Relaxed structures from a DFT study of cyclo[CH(SiI)CHCHCHCH] adsorbed on Si-terminated IrSi(011) (axes b < a < c)

They can include metastable forms and reference structures, such as a clean host or a free molecule. Learned potentials proposed many of the starting structures, and made any amorphous part.

A slab (C5H5IIr48Si49), relaxed in rev-vdW-DF2 with the first 48 atoms held:
108
Lattice="13.176 0 0 -5.5698 11.9409 0 0 0 25" pbc="T T F"
Si 6.923 2.416 6
Si -0.296 2.818 6
Si 2.237 5.401 6
Si 8.194 5.803 6
Si -2.449 8.386 6
Si 3.507 8.788 6
Si 6.04 11.371 6
Si -1.179 11.774 6
Ir 0.398 0.6 6.788
Ir 4.62 2.107 6.788
Ir 8.888 3.585 6.788
Ir -0.066 5.092 6.788
Ir 4.201 6.571 6.788
Ir 8.423 8.078 6.788
Ir -0.485 9.556 6.788
Ir 3.737 11.063 6.788
Ir 6.696 0.194 7.05
Ir 10.963 1.672 7.05
Ir 2.009 3.179 7.05
Ir 6.277 4.657 7.05
Ir -2.677 6.164 7.05
Ir 1.59 7.643 7.05
Ir 5.812 9.15 7.05
Ir -3.096 10.628 7.05
Si 2.703 0.961 7.837
Si 8.66 1.364 7.837
Si 11.193 3.947 7.837
Si 3.973 4.349 7.837
Si 6.506 6.932 7.837
Si -0.713 7.334 7.837
Si 1.82 9.917 7.837
Si 7.777 10.319 7.837
Si 12.434 0.724 8.916
Si 5.215 1.126 8.916
Si 7.747 3.709 8.916
Si 0.528 4.111 8.916
Si 3.061 6.694 8.916
Si 9.018 7.096 8.916
Si -1.625 9.68 8.916
Si 4.331 10.082 8.916
Ir 10.131 0.415 9.704
Ir 1.222 1.894 9.704
Ir 5.444 3.401 9.704
Ir 9.712 4.879 9.704
Ir 0.758 6.386 9.704
Ir 5.025 7.864 9.704
Ir -3.929 9.371 9.704
Ir 0.339 10.849 9.704
Ir -1.369 2.974 9.901
Ir 2.828 4.477 9.904
Ir 7.105 5.956 9.912
Ir 2.43 8.951 9.909
Ir 6.636 10.436 9.917
Ir -2.26 11.928 9.908
Ir 7.546 1.519 9.966
Ir -1.852 7.47 9.951
Si 3.491 2.264 10.72
Si 9.539 2.67 10.687
Si -1.186 5.255 10.732
Si 4.786 5.66 10.688
Si 0.152 8.62 10.703
Si -4.563 11.604 10.719
Si 7.342 8.196 10.822
Si 2.613 11.22 10.764
Si 6.061 2.388 11.83
Si 0.055 2.115 11.875
Si 8.618 5.085 11.853
Si 1.437 5.426 11.864
Si 3.915 8.072 11.868
Si -3.281 8.43 11.869
Si -0.779 11.052 11.88
Si 5.218 11.398 11.872
Ir 10.897 1.815 12.532
Ir 6.3 4.745 12.522
Ir 1.618 7.766 12.544
Ir 2.112 3.227 12.567
Ir 5.957 9.191 12.609
Ir -3.109 10.773 12.563
Ir 6.812 0.212 12.652
Ir -2.593 6.242 12.666
Ir -1.016 8.778 12.729
Ir 4.148 1.3 12.764
Ir 8.271 2.747 12.802
Ir -0.563 4.288 12.772
Ir 3.692 5.79 12.783
Ir 3.301 10.245 12.808
Ir 7.446 11.819 12.767
Ir 7.998 7.29 13.121
Si 1.812 1.028 13.405
Si -0.236 6.55 13.359
Si 5.62 6.982 13.425
Si 8.171 9.636 13.383
Si 0.94 9.938 13.406
Si 9.089 0.575 13.464
Si 4.339 3.573 13.468
Si 10.305 3.947 13.601
Si 7.252 3.946 14.504
C -2.827 6.245 14.828
C 9.226 7.182 15.054
C 9.874 4.84 15.26
H -1.903 6.568 15.324
H -3.741 8.219 15.326
C 8.068 6.484 15.432
C 8.366 5.017 15.625
H 7.222 6.956 15.934
I 5.292 3.18 16.099
H 10.437 4.45 16.124
H 8.165 4.732 16.672

A slab (C5H5IIr48Si49), relaxed in rev-vdW-DF2 with the first 48 atoms held:
108
Lattice="13.176 0 0 -5.5698 11.9409 0 0 0 25" pbc="T T F"
Si 6.923 2.416 6
Si -0.296 2.818 6
Si 2.237 5.401 6
Si 8.194 5.803 6
Si -2.449 8.386 6
Si 3.507 8.788 6
Si 6.04 11.371 6
Si -1.179 11.774 6
Ir 0.398 0.6 6.788
Ir 4.62 2.107 6.788
Ir 8.888 3.585 6.788
Ir -0.066 5.092 6.788
Ir 4.201 6.571 6.788
Ir 8.423 8.078 6.788
Ir -0.485 9.556 6.788
Ir 3.737 11.063 6.788
Ir 6.696 0.194 7.05
Ir 10.963 1.672 7.05
Ir 2.009 3.179 7.05
Ir 6.277 4.657 7.05
Ir -2.677 6.164 7.05
Ir 1.59 7.643 7.05
Ir 5.812 9.15 7.05
Ir -3.096 10.628 7.05
Si 2.703 0.961 7.837
Si 8.66 1.364 7.837
Si 11.193 3.947 7.837
Si 3.973 4.349 7.837
Si 6.506 6.932 7.837
Si -0.713 7.334 7.837
Si 1.82 9.917 7.837
Si 7.777 10.319 7.837
Si 12.434 0.724 8.916
Si 5.215 1.126 8.916
Si 7.747 3.709 8.916
Si 0.528 4.111 8.916
Si 3.061 6.694 8.916
Si 9.018 7.096 8.916
Si -1.625 9.68 8.916
Si 4.331 10.082 8.916
Ir 10.131 0.415 9.704
Ir 1.222 1.894 9.704
Ir 5.444 3.401 9.704
Ir 9.712 4.879 9.704
Ir 0.758 6.386 9.704
Ir 5.025 7.864 9.704
Ir -3.929 9.371 9.704
Ir 0.339 10.849 9.704
Ir 7.523 1.503 9.918
Ir -1.369 2.979 9.915
Ir 2.843 4.499 9.911
Ir 7.107 5.975 9.928
Ir -1.847 7.472 9.892
Ir 2.419 8.94 9.918
Ir 6.647 10.457 9.917
Ir -2.259 11.935 9.907
Si 3.513 2.279 10.74
Si 9.507 2.653 10.721
Si -1.11 5.249 10.711
Si 2.627 11.224 10.744
Si -4.551 11.612 10.744
Si 4.814 5.635 10.76
Si 7.327 8.224 10.771
Si 0.12 8.611 10.784
Si -3.247 8.503 11.818
Si 0.105 2.135 11.867
Si 6.121 2.501 11.879
Si 8.55 5.118 11.863
Si 1.372 5.494 11.926
Si 3.896 8.093 11.89
Si -0.758 11.112 11.874
Si 5.252 11.428 11.875
Ir -2.572 6.261 12.446
Ir 10.948 1.826 12.537
Ir 6.858 0.279 12.612
Ir 2.163 3.279 12.567
Ir 6.289 4.855 12.616
Ir 1.574 7.808 12.643
Ir 6.005 9.197 12.564
Ir -3.08 10.846 12.582
Ir 8.354 2.873 12.748
Ir 4.198 1.349 12.806
Ir -0.551 4.26 12.805
Ir 3.66 5.868 12.818
Ir 3.33 10.28 12.793
Ir 7.481 11.853 12.81
Ir -1.03 8.875 12.862
Ir 8.049 7.335 13.144
Si 9.109 0.636 13.417
Si 1.853 1.092 13.425
Si 4.403 3.635 13.418
Si 8.202 9.656 13.409
Si 1 10.005 13.412
Si 5.657 7.012 13.473
Si 10.29 4.027 13.551
Si -0.353 6.64 13.601
Si 9.926 6.902 14.596
H 0.942 4.373 15.233
C -0.124 4.599 15.173
H -0.956 2.566 15.3
C -1.124 3.643 15.265
C 10.696 4.281 15.422
C -0.663 5.998 15.402
I -2.249 9.139 15.605
C -2.188 5.765 15.752
H 10.016 3.775 16.117
H -0.132 6.556 16.186
H -2.358 5.983 16.819

A slab (C5H5IIr48Si49), relaxed in rev-vdW-DF2 with the first 48 atoms held:
108
Lattice="13.176 0 0 -5.5698 11.9409 0 0 0 25" pbc="T T F"
Si 6.923 2.416 6
Si -0.296 2.818 6
Si 2.237 5.401 6
Si 8.194 5.803 6
Si -2.449 8.386 6
Si 3.507 8.788 6
Si 6.04 11.371 6
Si -1.179 11.774 6
Ir 0.398 0.6 6.788
Ir 4.62 2.107 6.788
Ir 8.888 3.585 6.788
Ir -0.066 5.092 6.788
Ir 4.201 6.571 6.788
Ir 8.423 8.078 6.788
Ir -0.485 9.556 6.788
Ir 3.737 11.063 6.788
Ir 6.696 0.194 7.05
Ir 10.963 1.672 7.05
Ir 2.009 3.179 7.05
Ir 6.277 4.657 7.05
Ir -2.677 6.164 7.05
Ir 1.59 7.643 7.05
Ir 5.812 9.15 7.05
Ir -3.096 10.628 7.05
Si 2.703 0.961 7.837
Si 8.66 1.364 7.837
Si 11.193 3.947 7.837
Si 3.973 4.349 7.837
Si 6.506 6.932 7.837
Si -0.713 7.334 7.837
Si 1.82 9.917 7.837
Si 7.777 10.319 7.837
Si 12.434 0.724 8.916
Si 5.215 1.126 8.916
Si 7.747 3.709 8.916
Si 0.528 4.111 8.916
Si 3.061 6.694 8.916
Si 9.018 7.096 8.916
Si -1.625 9.68 8.916
Si 4.331 10.082 8.916
Ir 10.131 0.415 9.704
Ir 1.222 1.894 9.704
Ir 5.444 3.401 9.704
Ir 9.712 4.879 9.704
Ir 0.758 6.386 9.704
Ir 5.025 7.864 9.704
Ir -3.929 9.371 9.704
Ir 0.339 10.849 9.704
Ir 7.544 1.513 9.941
Ir -1.371 2.986 9.919
Ir 2.817 4.468 9.899
Ir 7.121 5.975 9.886
Ir -1.85 7.475 9.901
Ir 2.433 8.953 9.906
Ir 6.636 10.446 9.917
Ir -2.258 11.935 9.923
Si -1.178 5.268 10.746
Si 4.775 5.677 10.652
Si 0.133 8.624 10.732
Si -4.553 11.6 10.741
Si 3.513 2.269 10.765
Si 9.508 2.664 10.756
Si 7.321 8.221 10.791
Si 2.636 11.222 10.753
Si 8.658 5.136 11.808
Si 0.113 2.12 11.895
Si 6.109 2.433 11.872
Si 1.444 5.451 11.877
Si 3.953 8.069 11.915
Si -3.276 8.427 11.908
Si -0.78 11.092 11.89
Si 5.264 11.434 11.891
Ir 6.265 4.734 12.337
Ir 1.618 7.801 12.547
Ir 6.879 0.278 12.615
Ir 10.936 1.864 12.572
Ir 2.193 3.246 12.595
Ir -2.49 6.265 12.59
Ir 5.995 9.199 12.601
Ir -3.1 10.759 12.597
Ir 3.69 5.801 12.694
Ir 4.208 1.325 12.808
Ir -0.484 4.299 12.787
Ir -0.993 8.846 12.789
Ir 3.342 10.275 12.807
Ir 7.49 11.822 12.791
Ir 8.356 2.965 12.901
Ir 7.949 7.177 12.981
Si 9.102 0.648 13.434
Si 1.868 1.037 13.425
Si -0.255 6.599 13.413
Si 0.988 9.989 13.39
Si 8.204 9.534 13.466
Si 4.501 3.628 13.622
Si 10.404 4.055 13.566
Si 5.594 7.013 13.649
Si 7.497 5.067 14.307
C 4.926 4.068 15.497
C 5.43 6.49 15.523
C 6.099 5.084 15.672
C 3.716 4.891 15.835
C 3.983 6.216 15.809
H 3.241 7.009 15.929
H 2.72 4.459 15.958
H 5.057 3.153 16.093
I 9.81 4.447 16.094
H 5.9 7.252 16.164
H 6.53 4.976 16.681

A slab (C5H5IIr48Si49), relaxed in rev-vdW-DF2 with the first 48 atoms held:
108
Lattice="13.176 0 0 -5.5698 11.9409 0 0 0 25" pbc="T T F"
Si 6.923 2.416 6
Si -0.296 2.818 6
Si 2.237 5.401 6
Si 8.194 5.803 6
Si -2.449 8.386 6
Si 3.507 8.788 6
Si 6.04 11.371 6
Si -1.179 11.774 6
Ir 0.398 0.6 6.788
Ir 4.62 2.107 6.788
Ir 8.888 3.585 6.788
Ir -0.066 5.092 6.788
Ir 4.201 6.571 6.788
Ir 8.423 8.078 6.788
Ir -0.485 9.556 6.788
Ir 3.737 11.063 6.788
Ir 6.696 0.194 7.05
Ir 10.963 1.672 7.05
Ir 2.009 3.179 7.05
Ir 6.277 4.657 7.05
Ir -2.677 6.164 7.05
Ir 1.59 7.643 7.05
Ir 5.812 9.15 7.05
Ir -3.096 10.628 7.05
Si 2.703 0.961 7.837
Si 8.66 1.364 7.837
Si 11.193 3.947 7.837
Si 3.973 4.349 7.837
Si 6.506 6.932 7.837
Si -0.713 7.334 7.837
Si 1.82 9.917 7.837
Si 7.777 10.319 7.837
Si 12.434 0.724 8.916
Si 5.215 1.126 8.916
Si 7.747 3.709 8.916
Si 0.528 4.111 8.916
Si 3.061 6.694 8.916
Si 9.018 7.096 8.916
Si -1.625 9.68 8.916
Si 4.331 10.082 8.916
Ir 10.131 0.415 9.704
Ir 1.222 1.894 9.704
Ir 5.444 3.401 9.704
Ir 9.712 4.879 9.704
Ir 0.758 6.386 9.704
Ir 5.025 7.864 9.704
Ir -3.929 9.371 9.704
Ir 0.339 10.849 9.704
Ir 7.526 1.5 9.917
Ir -1.369 2.986 9.914
Ir 2.821 4.472 9.905
Ir 7.121 5.976 9.909
Ir -1.853 7.47 9.902
Ir 2.43 8.95 9.902
Ir 6.636 10.446 9.905
Ir -2.259 11.939 9.924
Si 9.511 2.651 10.725
Si 4.795 5.663 10.677
Si 0.125 8.626 10.726
Si 2.634 11.222 10.739
Si -4.558 11.602 10.741
Si 3.514 2.272 10.775
Si -1.183 5.267 10.753
Si 7.326 8.225 10.791
Si 8.65 5.141 11.829
Si 0.13 2.134 11.896
Si 6.105 2.455 11.876
Si 1.446 5.452 11.876
Si 3.936 8.079 11.885
Si -3.289 8.427 11.913
Si -0.788 11.099 11.89
Si 5.266 11.444 11.877
Ir 6.307 4.739 12.437
Ir 1.608 7.804 12.534
Ir 6.865 0.271 12.589
Ir 10.974 1.846 12.568
Ir 2.196 3.257 12.609
Ir -2.508 6.267 12.61
Ir 5.983 9.233 12.569
Ir -3.1 10.765 12.59
Ir 3.699 5.811 12.706
Ir 4.211 1.342 12.827
Ir 8.385 2.888 12.781
Ir -0.487 4.311 12.804
Ir -1.004 8.845 12.784
Ir 3.33 10.278 12.795
Ir 7.496 11.828 12.8
Ir 7.928 7.219 13.015
Si 9.11 0.637 13.406
Si 1.873 1.042 13.429
Si -0.263 6.608 13.412
Si 0.979 9.993 13.384
Si 10.37 4.034 13.49
Si 8.191 9.559 13.468
Si 5.547 7.12 13.64
Si 4.504 3.64 13.656
Si 7.344 5.292 14.462
C 4.758 4.208 15.531
C 5.206 6.654 15.497
C 3.738 6.351 15.611
H 2.971 7.127 15.627
H 2.507 4.567 15.73
C 3.501 5.018 15.683
C 5.887 5.269 15.747
I 9.403 4.352 16.021
H 4.84 3.347 16.21
H 5.578 7.439 16.172
H 6.258 5.207 16.783
